Relaxed surfaces of Cd5Te4S (P3m1)

Miller indices refer to the conventional cell with roughly a = 4.5 Å, c = 37.0 Å. A slab's termination, or an adsorbate's site, needn't be the most stable one. Unless it was free, the lattice is the bulk crystal's, which may come from another functional.

A (10-10) slab (30 Cd, 6 S and 24 Te atoms), relaxed in r2SCAN+rVV10 with the first 20 atoms held:
60
Lattice="4.5177 0 0 0 36.8596 0 0 0 23.509" pbc="T T F"
Cd 2.259 0.027 11.102
S 2.259 3.671 11.102
Cd 2.259 6.208 11.102
Te 2.259 11.057 11.102
Cd 2.259 13.877 11.102
Te 2.259 18.723 11.102
Cd 2.259 21.543 11.102
Te 2.259 26.389 11.102
Cd 2.259 29.21 11.102
Te 2.259 34.05 11.102
S 0 0.579 12.407
Cd 0 3.109 12.407
Te 0 7.225 12.407
Cd 0 10.045 12.407
Te 0 14.89 12.407
Cd 0 17.71 12.407
Te 0 22.556 12.407
Cd 0 25.377 12.407
Te 0 30.222 12.407
Cd 0 33.043 12.407
Te 0 10.915 6.84
Te 0 18.516 6.869
Te 0 26.144 6.875
Te 0 33.805 6.894
S 0 3.513 7.51
Cd 0 13.452 7.779
Cd 0 21.059 7.799
Cd 0 28.686 7.801
Cd 0 5.887 7.916
Cd 0 36.257 8.044
Cd 2.259 10.29 8.372
Cd 2.259 17.865 8.392
Te 2.259 22.55 8.446
Cd 2.259 25.494 8.402
Te 2.259 30.182 8.435
Cd 2.259 33.116 8.411
Te 2.259 7.36 8.485
Te 2.259 14.922 8.459
S 2.259 0.463 8.62
Cd 2.259 3.037 8.59
S 0 3.887 14.819
Cd 0 36.731 14.885
Cd 0 6.48 15.142
Te 0 11.077 15.052
Cd 0 14.023 15.114
Te 0 18.706 15.064
Cd 0 21.652 15.105
Te 0 26.325 15.074
Cd 0 29.263 15.087
Te 0 33.86 15.123
Cd 2.259 2.807 15.295
Cd 2.259 9.604 15.734
Cd 2.259 17.213 15.707
Cd 2.259 24.829 15.704
Cd 2.259 32.375 15.735
S 2.259 0.474 15.912
Te 2.259 14.671 16.638
Te 2.259 22.289 16.636
Te 2.259 29.837 16.647
Te 2.259 7.072 16.689

A (21-30) slab (70 Cd, 14 S and 56 Te atoms), relaxed in r2SCAN+rVV10 with the first 60 atoms held:
140
Lattice="11.9527 0 0 0 36.8596 0 0 0 23.7455" pbc="T T F"
Cd 3.415 0.027 10.148
S 3.415 3.671 10.148
Cd 3.415 6.208 10.148
Te 3.415 11.057 10.148
Cd 3.415 13.877 10.148
Te 3.415 18.723 10.148
Cd 3.415 21.543 10.148
Te 3.415 26.389 10.148
Cd 3.415 29.21 10.148
Te 3.415 34.05 10.148
S 5.976 0.579 10.64
Cd 5.976 3.109 10.64
Te 5.976 7.225 10.64
Cd 5.976 10.045 10.64
Te 5.976 14.89 10.64
Cd 5.976 17.71 10.64
Te 5.976 22.556 10.64
Cd 5.976 25.377 10.64
Te 5.976 30.222 10.64
Cd 5.976 33.043 10.64
Cd 11.099 0.027 11.626
S 11.099 3.671 11.626
Cd 11.099 6.208 11.626
Te 11.099 11.057 11.626
Cd 11.099 13.877 11.626
Te 11.099 18.723 11.626
Cd 11.099 21.543 11.626
Te 11.099 26.389 11.626
Cd 11.099 29.21 11.626
Te 11.099 34.05 11.626
S 1.708 0.579 12.119
Cd 1.708 3.109 12.119
Te 1.708 7.225 12.119
Cd 1.708 10.045 12.119
Te 1.708 14.89 12.119
Cd 1.708 17.71 12.119
Te 1.708 22.556 12.119
Cd 1.708 25.377 12.119
Te 1.708 30.222 12.119
Cd 1.708 33.043 12.119
Cd 6.83 0.027 13.105
S 6.83 3.671 13.105
Cd 6.83 6.208 13.105
Te 6.83 11.057 13.105
Cd 6.83 13.877 13.105
Te 6.83 18.723 13.105
Cd 6.83 21.543 13.105
Te 6.83 26.389 13.105
Cd 6.83 29.21 13.105
Te 6.83 34.05 13.105
S 9.391 0.579 13.598
Cd 9.391 3.109 13.598
Te 9.391 7.225 13.598
Cd 9.391 10.045 13.598
Te 9.391 14.89 13.598
Cd 9.391 17.71 13.598
Te 9.391 22.556 13.598
Cd 9.391 25.377 13.598
Te 9.391 30.222 13.598
Cd 9.391 33.043 13.598
Te 11.84 10.972 6.922
Te 11.829 18.582 6.956
Te 11.83 26.222 6.959
Te 11.779 33.792 6.972
S 11.71 3.75 7.499
Te 2.853 7.16 7.525
Te 2.818 14.78 7.536
Te 2.792 22.418 7.537
Te 2.796 30.073 7.534
Cd 0.4 13.52 7.808
Cd 0.382 21.135 7.832
Cd 0.4 28.772 7.828
S 2.403 0.478 7.915
Cd 0.384 6.082 7.88
Cd 2.006 9.713 8.131
Cd 0.202 36.226 8.137
Cd 1.998 17.332 8.16
Cd 1.997 24.975 8.172
Cd 1.989 32.621 8.197
Cd 1.787 2.779 8.416
Te 7.463 10.92 8.397
Te 7.5 18.542 8.417
Te 7.496 26.182 8.408
Te 7.499 33.825 8.406
S 7.653 3.649 8.832
Cd 10.108 10.366 9.053
Te 10.277 14.908 9.099
Cd 10.124 17.861 9.082
Te 10.267 22.558 9.098
Cd 10.122 25.511 9.087
Te 10.258 30.166 9.091
Cd 10.092 33.081 9.119
Cd 8.004 6.003 9.22
Te 10.309 7.458 9.179
Cd 7.901 13.47 9.215
Cd 7.905 21.097 9.24
Cd 7.881 28.731 9.248
S 10.188 0.514 9.328
Cd 10.063 3.089 9.31
Cd 7.875 36.31 9.423
Cd 4.763 2.846 14.292
S 2.527 3.943 14.371
Cd 2.728 36.656 14.366
Cd 4.916 9.624 14.534
Cd 4.901 17.274 14.512
Cd 4.903 24.925 14.503
Cd 4.996 32.484 14.491
Te 2.565 11.104 14.619
Te 2.537 18.73 14.647
Te 2.535 26.375 14.65
Cd 2.713 6.533 14.697
Cd 2.694 14.053 14.663
Cd 2.683 21.685 14.662
Cd 2.686 29.328 14.651
Te 2.571 33.825 14.692
S 5.092 0.518 14.861
Te 5.317 14.721 15.333
Te 5.306 22.37 15.329
Cd 10.868 36.255 15.309
Te 5.362 7.08 15.359
Te 5.322 29.943 15.361
Cd 0.581 2.732 15.504
Cd 10.948 6.12 15.61
Cd 10.812 13.503 15.581
Cd 10.812 21.147 15.575
Cd 10.793 28.777 15.564
S 10.329 3.757 15.825
Cd 0.471 17.307 15.915
Cd 0.464 24.954 15.912
Cd 0.422 32.506 15.948
Cd 0.51 9.764 15.965
S 1 0.428 16.118
Te 10.006 10.946 16.206
Te 10.015 18.589 16.208
Te 10.001 26.225 16.216
Te 9.999 33.835 16.236
Te 0.981 14.751 16.789
Te 0.975 22.401 16.787
Te 0.978 29.968 16.805
Te 1.097 7.246 16.898

A (11-21) slab (50 Cd, 10 S and 40 Te atoms), relaxed in r2SCAN+rVV10 with the first 36 atoms held:
100
Lattice="7.8249 0 0 3.9124 36.9288 0 0 0 25.4806" pbc="T T F"
Cd 2.608 9.75 10.761
Te 7.825 10.76 10.823
Cd 7.825 13.575 10.996
Te 2.608 14.586 11.058
Cd 2.608 17.401 11.23
Te 7.825 18.412 11.292
Cd 7.825 21.227 11.465
Te 2.608 22.237 11.527
Cd 10.433 25.053 11.699
Te 7.825 26.063 11.761
Cd 7.825 28.879 11.934
Te 10.433 29.889 11.996
Cd 10.433 32.705 12.168
Te 7.825 33.71 12.23
S 6.521 0.164 12.437
Cd 7.825 36.541 12.403
Cd 6.521 2.688 12.592
S 3.912 3.25 12.626
Cd 3.912 5.782 12.781
Te 6.521 6.797 12.844
Cd 6.521 9.612 13.016
Te 3.912 10.621 13.078
Cd 3.912 13.437 13.25
Te 6.521 14.447 13.312
Cd 6.521 17.263 13.485
Te 3.912 18.273 13.547
Cd 3.912 21.089 13.719
Te 6.521 22.099 13.781
Cd 6.521 24.915 13.954
Te 3.912 25.925 14.016
Cd 3.912 28.741 14.188
Te 6.521 29.751 14.25
Cd 6.521 32.567 14.423
Te 3.912 33.571 14.484
S 2.608 0.026 14.692
Cd 3.912 36.403 14.658
Te 7.543 26.187 6.931
Te 10.508 29.954 7.152
Te 7.636 33.863 7.41
Cd 8.092 28.793 7.815
Cd 9.959 25.94 7.947
Te 6.727 7.081 7.994
Cd 9.938 32.522 8.07
S 6.486 0.281 8.329
S 3.875 3.526 8.441
Te 3.705 10.809 8.371
Te 6.699 14.615 8.615
Cd 4.404 5.903 8.784
Cd 8.182 36.21 8.762
Te 3.75 18.472 8.864
Cd 6.071 9.581 8.994
Te 6.778 22.15 8.971
Cd 6.052 2.572 9.053
Cd 4.365 13.33 9.274
Cd 6.714 24.865 9.419
Cd 6.064 17.141 9.517
Te 4.152 26.247 9.62
Cd 3.822 29.146 9.586
Te 6.508 30.008 9.699
Cd 4.414 20.986 9.782
Cd 6.634 32.855 9.817
Te 3.92 33.635 9.879
Cd 3.923 36.448 10.314
S 2.524 0.236 10.359
Cd 7.746 6.074 10.397
Cd 2.538 2.813 10.453
S 7.849 3.514 10.55
Te 2.594 6.955 10.584
S 7.85 3.283 14.715
Cd 2.56 2.579 14.769
Te 2.59 6.862 15.038
Cd 7.802 5.815 15.192
Cd 2.644 9.702 15.435
Te 7.785 10.578 15.354
Te 2.635 14.351 15.602
Cd 7.769 13.451 15.665
Cd 10.021 24.477 15.733
Te 7.771 18.155 15.841
Cd 8.314 28.24 15.847
Cd 2.632 17.247 15.878
Te 2.617 21.781 16.11
Cd 9.981 32.077 16.089
Cd 8.261 35.784 16.123
Cd 6.024 2.286 16.164
Cd 7.678 21.047 16.252
Te 7.641 25.656 16.447
Cd 4.367 5.581 16.705
Te 10.63 29.475 16.672
S 10.405 36.871 16.702
S 3.851 3.18 16.839
Te 7.64 33.245 16.923
Cd 6.101 9.159 17.053
Cd 4.356 12.935 17.285
Cd 6.057 16.718 17.509
Te 6.729 6.535 17.676
Te 3.756 10.307 17.919
Cd 4.571 20.474 17.903
Te 6.687 14.1 18.153
Te 3.721 17.889 18.363
Te 6.589 22.092 18.501
